Relaxed point defects in SiNaCa3S3 (I-43m)

Each is one defect in a periodic cell, named by the atoms that it adds and removes. Nearby atoms may have rearranged, and its site needn't be the most stable one. Unless it was free, the lattice is the bulk crystal's, which may come from another functional.

One S vacancy (Ca24Na8S23Si8), relaxed in r2SCAN:
63
Lattice="0 0 -11.4419 0 11.4419 0 11.4419 11.4419 -11.4419" pbc="T T T"
S 9.945 15.861 -21.376
Na 9.683 13.196 -21.107
Na 7.487 7.487 -18.918
S 7.225 10.131 -18.632
S 10.131 18.667 -18.632
Ca 10.064 10.064 -18.474
Ca 7.089 12.87 -18.518
Ca 10.004 15.792 -18.528
S 9.947 12.918 -18.444
Si 6.563 16.297 -17.995
Si 6.553 6.553 -16.274
Ca 7.018 9.96 -15.789
Ca 4.38 12.899 -15.8
Ca 9.96 18.459 -15.789
S 7.258 12.704 -15.663
Ca 10.118 12.854 -15.699
S 10.147 15.661 -15.662
Na 7.493 15.361 -15.379
Na 9.697 9.697 -13.516
Na 1.795 1.795 -13.212
S 1.503 4.44 -12.94
Ca 4.369 4.369 -12.883
Ca 7.098 7.098 -12.881
S 7.035 9.946 -12.934
S 4.44 12.945 -12.94
S 9.946 18.477 -12.934
Ca 4.292 10.087 -12.791
Ca 7.184 12.792 -12.8
Ca 10.087 15.734 -12.791
S 4.224 7.229 -12.74
S 7.229 15.666 -12.74
Si 10.58 12.29 -12.355
Si 10.563 10.563 -10.676
Si 0.839 0.839 -10.626
S 4.225 4.225 -10.14
Ca 1.364 4.291 -10.082
S 7.213 7.213 -10.128
Ca 7.176 10.072 -10.082
Ca 4.291 12.806 -10.082
Ca 10.072 18.618 -10.082
Ca 4.355 7.085 -10.004
Ca 7.085 15.797 -10.004
S 1.491 7.034 -9.935
S 4.42 9.945 -9.934
S 7.034 12.933 -9.935
Na 1.754 9.683 -9.665
Na 3.937 3.937 -7.499
Ca 1.361 1.361 -7.153
S 1.295 4.226 -7.22
S 4.226 12.737 -7.22
Ca 1.429 7.089 -7.076
Ca 4.35 10.004 -7.087
S 1.476 9.947 -7.002
Si 4.855 6.563 -6.554
Si 4.843 4.843 -4.854
S 1.527 1.527 -4.418
Ca 1.457 4.38 -4.358
Ca 1.413 10.118 -4.257
S 1.262 7.258 -4.221
S 4.219 10.147 -4.22
Na 3.919 7.493 -3.937
Ca 1.35 7.184 -1.358
Si 0.848 10.58 -0.914
